Relaxed structures: amorphous B45N45C10 at 1.925 g/cm³

A learned potential made each cell by melting and quenching, and DFT then relaxed it at 0 K.

A cell of the glass, at a fixed density (45 B, 10 C and 45 N atoms), relaxed in r2SCAN+rVV10:
100
Lattice="10.2184 0 0 0 10.2184 0 0 0 10.2184" pbc="T T T"
N 6.853 5.978 0.021
B 8.261 2.982 0.53
B 2.808 0.498 0.593
C 3.444 3.748 0.648
B 0.851 9.132 0.815
N 6.836 3.132 0.872
N 4.649 7.584 1.009
B 9.056 7.689 1.104
B 0.453 3.578 1.157
N 3.876 1.207 1.39
N 1.958 9.858 1.388
N 9.312 3.263 1.519
B 7.162 6.015 1.453
B 4.071 2.598 1.647
B 2.704 4.725 1.611
C 4.042 6.773 1.589
N 10.17 8.406 1.661
N 8.103 7.018 1.941
N 1.378 4.329 2.033
B 6.232 3.742 2.078
N 3.231 5.951 2.249
B 4.542 0.301 2.39
N 6.667 5.078 2.488
B 6.2 0.34 2.614
N 5.056 3.084 2.728
B 2.317 9.495 2.736
B 9.138 3.407 2.939
N 7.42 0.41 2.951
B 0.107 8.521 3.093
N 3.709 9.696 3.177
B 0.856 4.899 3.251
B 8.075 7.515 3.273
N 9.754 4.538 3.613
B 2.825 6.395 3.607
N 1.434 8.787 3.615
N 8.442 2.523 3.817
B 6.981 5.552 3.836
N 9.112 8.312 3.852
B 8.207 1.044 3.963
N 1.596 5.811 4.107
N 6.943 7.029 4.076
B 5.055 2.877 4.189
B 3.803 8.893 4.398
B 7.534 3.32 4.54
C 3.65 7.334 4.548
N 7.682 4.754 4.83
B 9.149 4.943 4.849
N 6.292 2.716 4.917
B 2.07 8.282 4.945
B 8.685 9.052 5.03
N 3.849 2.784 5.059
C 8.659 0.337 5.28
B 0.862 6.271 5.331
C 6.841 7.419 5.372
N 2.935 9.401 5.529
B 4.437 6.476 5.61
B 3.22 3.982 5.674
N 1.133 7.574 5.838
N 10.046 5.367 5.93
N 7.813 8.177 5.906
B 4.027 1.736 6.096
N 5.803 6.944 6.116
B 6.485 2.056 6.161
N 1.903 3.827 6.191
N 4.042 5.175 6.217
B 0.521 4.239 6.528
C 8.647 0.89 6.602
C 2.499 10.099 6.562
N 5.307 1.455 6.697
N 2.981 1.078 6.917
N 7.768 1.956 6.925
B 0.646 8.423 6.903
B 8.3 7.87 7.233
N 1.522 9.541 7.372
B 1.776 3.279 7.497
B 6.191 6.632 7.478
C 4.412 4.909 7.572
N 9.639 8.199 7.643
N 0.341 3.341 7.686
B 5.122 1.617 8.128
N 7.384 7.135 8.057
N 5.405 5.705 8.199
B 3.389 1.363 8.401
B 7.627 2.275 8.366
N 2.833 3.109 8.503
C 3.989 3.991 8.486
B 1.555 9.88 8.798
N 6.25 2.186 8.861
B 10.043 3.063 8.993
B 9.78 8.326 9.068
N 8.657 2.746 9.335
N 2.585 0.542 9.372
B 7.702 6.872 9.429
B 5.67 5.365 9.591
N 0.641 9.125 9.618
B 2.291 3.287 9.87
C 4.675 4.068 9.852
N 8.867 7.589 9.918
B 5.916 3.005 9.987
N 0.881 3.216 10.058

A cell of the glass, at a fixed density (45 B, 10 C and 45 N atoms), relaxed in r2SCAN+rVV10:
100
Lattice="10.2184 0 0 0 10.2184 0 0 0 10.2184" pbc="T T T"
C 4.401 1.271 0.092
N 8.494 2.628 0.105
B 7.424 9.067 0.2
N 6.134 3.367 0.309
B 4.353 6.44 0.255
N 7.791 0.278 0.356
N 8.175 6.329 0.741
B 2.049 0.377 0.933
B 0.938 2.586 0.963
B 1.218 8.274 1.013
N 3.497 0.954 1.165
B 7.34 3.103 1.151
B 0.346 4.907 1.177
B 8.989 7.492 1.252
N 8.243 8.662 1.348
N 4.267 7.182 1.436
N 1.052 1.34 1.513
N 0.158 7.399 1.565
B 8.608 10.024 1.569
N 1.825 9.308 1.727
N 0.664 3.692 1.791
N 7.801 4.258 2.109
B 7.889 5.646 2.137
C 0.451 6.107 2.072
B 3.998 0.715 2.43
N 7.231 2.167 2.432
B 3.83 7.029 2.633
N 9.379 0.332 2.685
B 0.278 1.226 2.687
N 5.249 0.772 3.146
B 6.611 1.091 3.138
B 2.194 9.355 3.1
B 7.682 3.287 3.166
B 0.782 3.513 3.194
C 0.921 5.971 3.35
N 7.844 6.347 3.425
N 3.267 10.176 3.466
N 0.635 2.196 3.764
N 3.186 6.911 3.817
B 1.646 7.252 3.845
N 1.122 4.706 3.92
B 8.75 0.02 3.953
N 7.355 0.27 4.128
N 1.373 8.625 4.115
B 4.572 10.09 4.075
N 7.915 3.382 4.596
B 7.796 6.461 4.707
B 0.793 9.673 4.913
B 1.335 1.95 4.992
B 1.856 4.475 5.12
N 5.264 9.394 5.143
B 6.684 9.729 5.146
N 9.561 9.768 5.059
B 3.166 6.751 5.265
N 1.514 0.598 5.516
C 8.164 3.895 5.648
N 1.885 3.134 5.683
N 2.463 5.604 5.795
N 7.664 6.637 6.13
N 3.431 7.895 6.107
B 4.748 8.495 6.16
N 7.511 9.175 6.206
B 8.83 9.671 6.239
B 7.008 7.876 6.58
N 8.388 4.334 6.787
B 1.936 0.438 6.878
B 2.057 2.99 7.102
B 2.408 8.078 7.103
B 2.077 5.636 7.186
B 7.979 5.657 7.226
N 5.699 7.939 7.188
N 9.193 0.066 7.559
N 2.047 1.669 7.645
N 1.933 9.352 7.554
N 1.923 6.89 7.776
C 1.947 4.318 8.003
C 8.941 0.749 8.472
B 5.772 8.569 8.484
N 4.797 9.648 8.629
N 7.934 6.01 8.652
B 1.639 1.549 9.004
B 1.758 9.323 9.01
C 0.998 4.107 9.077
B 3.186 4.685 9.126
B 2.145 6.959 9.212
C 4.692 0.297 9.483
N 4.258 3.857 9.463
N 6.74 8.211 9.524
C 0.922 2.787 9.625
N 1.745 0.322 9.689
B 8.849 5.712 9.688
N 3.117 5.995 9.728
B 6.945 6.685 9.743
B 8.359 1.322 9.847
N 1.612 8.12 9.828
C 10.139 4.847 9.851
B 9.643 3.327 9.955
B 5.498 4.538 9.968
N 5.659 5.944 9.96
B 4.93 2.711 10.096

A cell of the glass, at a fixed density (45 B, 10 C and 45 N atoms), relaxed in r2SCAN+rVV10:
100
Lattice="10.2184 0 0 0 10.2184 0 0 0 10.2184" pbc="T T T"
B 2.828 9.94 0.118
B 7.52 1.034 0.17
B 9.738 2.295 0.15
N 3.359 4.391 0.221
N 1.991 8.625 0.338
B 2.169 7.152 0.366
B 8.509 7.731 0.423
B 4.023 5.602 0.525
B 5.997 7.163 0.505
N 2.143 0.897 0.649
N 5.293 8.412 0.716
B 2.058 5.029 0.79
N 7.422 6.895 0.918
B 0.742 8.857 1.004
N 7.082 1.887 1.204
N 9.255 3.155 1.188
B 7.816 3.122 1.372
N 3.053 6.389 1.361
N 9.719 7.942 1.391
B 7.887 5.619 1.499
B 10.013 4.294 1.632
N 7.136 4.364 1.711
N 1.246 4.278 1.757
N 9.312 5.529 1.845
B 1.326 0.873 1.873
N 0.414 9.956 1.871
B 5.935 1.559 2.006
B 4.869 9.017 2.021
B 10.008 6.711 2.261
C 5.125 0.267 2.395
B 9.613 9.166 2.458
B 1.765 3.311 2.698
B 6.127 4.022 2.677
B 3.423 6.864 2.734
N 5.537 2.729 2.817
N 1.477 1.879 2.879
N 4.057 8.148 2.936
N 4.391 0.725 3.534
N 0.435 6.924 3.557
N 5.83 5.045 3.665
N 9.031 8.923 3.728
B 4.877 2.097 3.904
N 2.505 3.529 3.929
C 3.012 6.171 4.129
B 2.233 2.054 4.162
B 9.759 7.795 4.327
B 3.677 8.529 4.314
B 1.412 6.202 4.436
B 3.532 0.032 4.451
N 7.316 0.62 4.589
B 2.986 4.652 4.67
B 8.134 9.627 4.655
C 5.613 5.227 4.812
N 3.497 7.26 5.102
N 2.699 1.155 5.197
N 4.818 2.501 5.288
N 9.676 7.535 5.731
C 6.727 0.757 5.784
N 1.01 5.709 5.766
B 3.74 1.788 6.022
B 4.621 7.036 6.037
N 8.061 9.047 5.986
C 5.408 5.547 6.114
B 5.555 1.657 6.198
N 3.032 4.43 6.168
N 7.818 4.373 6.526
B 0.133 6.535 6.485
C 8.873 8.22 6.584
B 1.733 4.796 6.657
C 5.326 8.136 6.767
B 7.197 9.927 6.813
B 4.282 4.618 6.889
B 8.626 3.507 7.04
B 6.761 5.191 6.997
N 4.488 1.42 7.247
N 5.995 8.965 7.331
N 9.472 2.612 7.696
N 8.082 0.231 7.904
N 10.183 6.694 7.939
N 1.112 4.487 7.967
B 9.19 7.77 8.1
B 8.818 1.341 8.336
N 6.632 5.658 8.335
B 0.448 3.242 8.389
C 4.55 4.394 8.379
B 4.035 1.224 8.614
B 0.799 5.773 8.717
C 5.541 5.357 8.952
B 7.766 9.557 9.031
N 3.253 2.397 9.174
C 3.69 3.709 9.264
N 8.535 8.332 9.291
N 4.09 10.217 9.526
N 0.785 2.604 9.658
N 8.842 1.358 9.794
N 6.746 10.151 9.893
B 2.064 2.035 9.965
N 1.406 6.059 10.018
B 5.36 9.615 10.051
N 5.229 6.021 10.161

A cell of the glass, at a fixed density (45 B, 10 C and 45 N atoms), relaxed in r2SCAN+rVV10:
100
Lattice="10.2184 0 0 0 10.2184 0 0 0 10.2184" pbc="T T T"
N 3.074 9.444 0.006
N 1.654 7.371 0.183
C 0.003 9.558 0.229
B 2.919 8.057 0.33
B 9.408 2.805 0.43
B 0.599 3.635 0.638
N 0.337 5.071 0.594
B 1.541 5.978 0.576
N 5.436 9.62 0.842
B 9.108 5.143 0.894
N 8.485 6.437 0.921
N 4.109 7.456 0.898
B 2.422 0.036 0.992
N 8.385 3.744 1.04
N 2.834 5.337 0.981
C 8.764 7.633 0.986
N 6.887 1.63 1.051
N 1.811 3.084 1.058
C 9.031 8.927 1.086
C 0.899 0.09 1.241
B 2.944 3.926 1.213
B 4.005 6.107 1.274
B 5.169 8.289 1.382
B 6.411 0.235 1.534
N 3.198 1.08 1.548
B 7.308 2.933 1.605
B 1.876 1.776 1.701
N 4.189 3.329 1.683
N 5.182 5.546 2.002
B 4.117 1.921 2.135
B 5.225 4.116 2.163
B 8.542 9.829 2.327
C 0.397 0.533 2.511
N 5.963 7.701 2.501
C 6.003 6.368 2.692
N 7.086 9.87 2.662
N 6.431 3.466 2.81
N 9.424 0.398 3.044
N 1.327 1.424 3.065
B 6.776 8.641 3.314
N 4.722 1.668 3.439
N 6.92 5.848 3.57
B 5.974 2.273 3.725
B 7.199 4.414 3.678
N 2.543 8.068 4.115
B 2.132 1.221 4.218
B 3.656 2.111 4.362
B 2.895 6.794 4.375
N 3.312 5.54 4.532
B 7.661 6.744 4.497
N 7.372 8.16 4.547
N 8.136 3.856 4.57
N 6.821 1.825 4.729
B 8.043 2.489 5.089
B 2.23 8.9 5.199
N 1.873 0.158 5.257
N 4.075 3.185 5.326
B 8.991 4.737 5.314
N 8.702 6.144 5.252
B 3.229 4.492 5.457
B 7.955 8.93 5.7
B 6.469 0.968 5.85
N 10.079 4.17 6.04
N 8.936 1.963 6.128
B 9.539 6.981 6.061
N 7.474 10.18 6.236
B 10.168 2.739 6.288
B 0.952 5.077 6.369
N 9.098 8.326 6.396
N 0.584 6.46 6.494
B 1.755 0.79 6.561
B 4.403 2.477 6.562
N 2.253 4.46 6.576
N 2.28 8.312 6.608
N 5.438 1.423 6.748
N 1.189 2.156 6.731
B 8.607 0.725 6.838
B 2.248 3.096 7.059
B 1.262 7.546 7.178
B 3.066 9.152 7.479
B 9.68 8.919 7.596
N 2.549 0.272 7.678
N 3.462 2.571 7.667
C 6.151 6.598 7.849
C 6.636 5.47 7.934
B 5.209 7.696 7.852
N 4.321 8.601 7.875
N 9.326 0.066 7.98
C 7.038 4.199 8.025
B 3.424 1.229 8.239
B 5.636 1.21 8.195
C 7.068 3.004 8.3
N 0.473 8.148 8.317
N 6.925 1.736 8.675
N 4.582 0.837 9.063
B 9.583 0.397 9.373
B 0.724 8.326 9.694
B 7.576 1.586 9.984
N 9.01 1.627 9.971
B 4.412 10.052 10.082

A cell of the glass, at a fixed density (45 B, 10 C and 45 N atoms), relaxed in r2SCAN+rVV10:
100
Lattice="10.2184 0 0 0 10.2184 0 0 0 10.2184" pbc="T T T"
N 9.301 0.411 0.115
B 2.807 1.271 0.071
C 8.036 2.945 0.088
B 7.515 7.435 0.06
N 2.049 9.154 0.143
B 5.195 0.849 0.183
N 7.972 6.145 0.46
C 0.268 0.513 0.636
C 8.811 3.715 0.777
N 7.738 8.529 1.029
B 7.207 9.87 0.959
N 2.864 2.167 1.231
B 9.075 5.895 1.318
N 9.53 4.503 1.421
B 1.899 8.617 1.421
N 5.267 1.563 1.47
B 4.202 2.533 1.656
N 1.918 7.208 1.921
N 9.565 7.065 2.029
B 8.675 8.231 2.101
B 0.869 0.506 2.156
N 7.218 0.496 2.213
C 6.372 1.552 2.268
B 1.972 2.682 2.295
N 4.5 3.71 2.36
N 1.65 9.625 2.456
B 3.41 4.601 2.727
B 0.665 7.218 2.678
N 2.168 3.915 2.923
B 3.015 7.136 2.897
N 1.073 1.676 3.085
N 3.772 5.941 3.143
B 8.345 0.3 3.19
N 6.549 2.573 3.17
B 5.65 3.752 3.169
N 8.825 9.116 3.325
N 3.303 8.295 3.707
B 2.378 9.391 3.689
N 8.793 1.615 3.782
B 10.11 2.268 3.815
B 7.807 2.7 3.902
B 4.991 6.063 3.915
N 5.868 4.909 3.992
N 0.599 7.612 4.081
B 9.472 8.063 4.253
B 2.011 1.458 4.427
N 0.213 3.485 4.452
B 1.735 3.839 4.451
N 8.054 3.971 4.579
B 7.115 5.056 4.638
N 5.313 7.273 4.649
N 2.406 0.141 4.74
B 4.328 8.308 4.695
B 9.419 4.377 4.819
C 8.788 6.753 5.022
N 2.41 2.589 5.128
N 9.691 5.78 5.14
N 7.491 6.417 5.116
C 1.956 5.238 5.154
B 0.861 6.457 5.151
B 6.537 7.505 5.358
N 4.412 9.305 5.721
B 3.352 0.054 5.865
N 2.82 5.46 6.11
N 6.812 8.678 6.216
B 3.269 2.437 6.372
N 1.212 7.154 6.485
B 5.581 9.421 6.558
N 3.335 1.009 6.946
B 3.973 4.748 6.888
B 2.484 6.664 6.873
N 4.094 3.385 6.958
N 9.163 8.056 7.131
B 7.974 8.947 7.123
B 0.454 8.1 7.213
N 0.135 3.542 7.637
C 4.622 5.943 7.718
B 0.054 2.251 7.792
N 5.483 10.209 7.761
C 3.586 6.886 7.932
B 8.521 7.029 7.941
N 10.162 0.93 7.997
B 9.808 4.69 7.953
B 4.248 0.711 8.079
N 1.177 8.93 8.162
N 7.926 9.978 8.178
N 9.114 5.757 8.33
B 5.997 5.96 8.386
B 1.003 0.043 8.542
C 7.136 7.118 8.723
B 6.569 10.101 8.699
N 6.692 4.727 8.783
B 9.046 0.347 8.869
N 3.463 7.72 8.97
B 2.305 8.458 9.104
B 7.821 5.721 9.264
N 4.049 1.049 9.527
B 7.163 3.704 9.482
C 1.545 0.328 10.001
N 6.348 0.088 10.097

A cell of the glass, at a fixed density (45 B, 10 C and 45 N atoms), relaxed in r2SCAN+rVV10:
100
Lattice="10.2184 0 0 0 10.2184 0 0 0 10.2184" pbc="T T T"
B 5.92 5.545 0.164
N 9.23 8.75 0.622
N 8.009 0.899 0.707
B 7.98 9.634 0.757
B 2.335 0.56 0.859
N 2.157 9.285 0.916
N 2.926 3.375 1.124
B 7.147 3.728 1.073
B 4.049 4.295 1.071
B 6.14 7.75 1.097
N 6.721 9.096 1.101
N 6.773 5.119 1.265
B 9.995 8.031 1.461
B 7.353 1.568 1.847
N 2.964 1.046 2.027
B 5.879 9.917 1.975
B 1.805 8.653 2.131
N 7.617 2.941 2.167
B 5.759 5.715 2.169
N 0.812 7.52 2.156
B 2.519 2.457 2.254
N 4.435 5.049 2.263
N 5.937 7.159 2.433
N 4.679 9.318 2.426
N 6.261 0.963 2.543
B 3.622 0.029 2.947
B 1.195 6.174 2.937
N 0.438 5.065 3.077
B 5.055 8.102 3.105
N 1.556 2.708 3.272
N 2.453 9.085 3.429
B 7.222 3.185 3.537
B 0.418 3.73 3.462
B 3.735 5.482 3.471
N 2.573 6.428 3.494
B 5.469 1.689 3.564
B 3.076 7.705 3.863
N 5.781 3.038 3.953
N 4.305 0.926 4.074
B 1.108 1.644 4.182
C 9.499 2.846 4.215
C 9.79 1.491 4.405
N 4.41 7.812 4.389
B 1.61 9.651 4.544
N 8.182 3.296 4.565
N 4.584 5.337 4.665
N 8.951 0.507 4.899
B 5.491 4.199 4.868
C 2.083 0.797 5.064
C 3.501 1.136 5.073
B 5.021 6.677 5.07
N 0.518 8.925 5.098
B 9.32 9.405 5.198
N 8.426 8.233 5.676
N 6.228 6.942 5.833
B 7.654 3.543 5.866
N 6.47 4.406 5.889
B 7.005 8.194 5.852
B 1.028 8.054 6.116
B 6.945 5.733 6.182
B 9.056 7.018 6.235
N 6.295 9.488 6.186
N 3.655 1.525 6.39
N 0.262 6.914 6.51
C 5.828 0.266 6.58
B 2.254 1.046 6.59
N 8.306 5.867 6.631
N 2.167 8.451 6.943
N 8.452 3.419 7.061
B 9.02 4.722 7.136
B 4.914 1.572 7.233
C 0.854 5.955 7.328
N 1.512 0.593 7.717
N 0.125 4.838 7.652
C 2.128 6.052 7.825
B 1.494 9.411 7.837
B 8.977 2.383 7.867
B 2.642 7.461 7.888
B 8.399 0.035 8.288
N 5.242 2.315 8.268
B 0.758 3.733 8.348
N 8.082 1.341 8.413
N 0.086 2.476 8.437
N 8.747 9.025 8.455
C 2.704 5.063 8.708
B 1.069 1.444 8.823
N 2.049 3.851 8.969
N 0.935 8.859 9.076
C 3.919 5.405 9.234
N 3.248 7.932 9.171
B 5.673 3.211 9.279
B 9.775 8.859 9.418
B 4.263 6.903 9.529
B 7.675 1.747 9.795
B 2.166 8.61 9.845
C 4.902 4.493 9.889
N 6.97 3.008 10.002
N 1.802 1.533 10.068
B 2.313 2.934 10.133
N 5.57 6.957 10.209
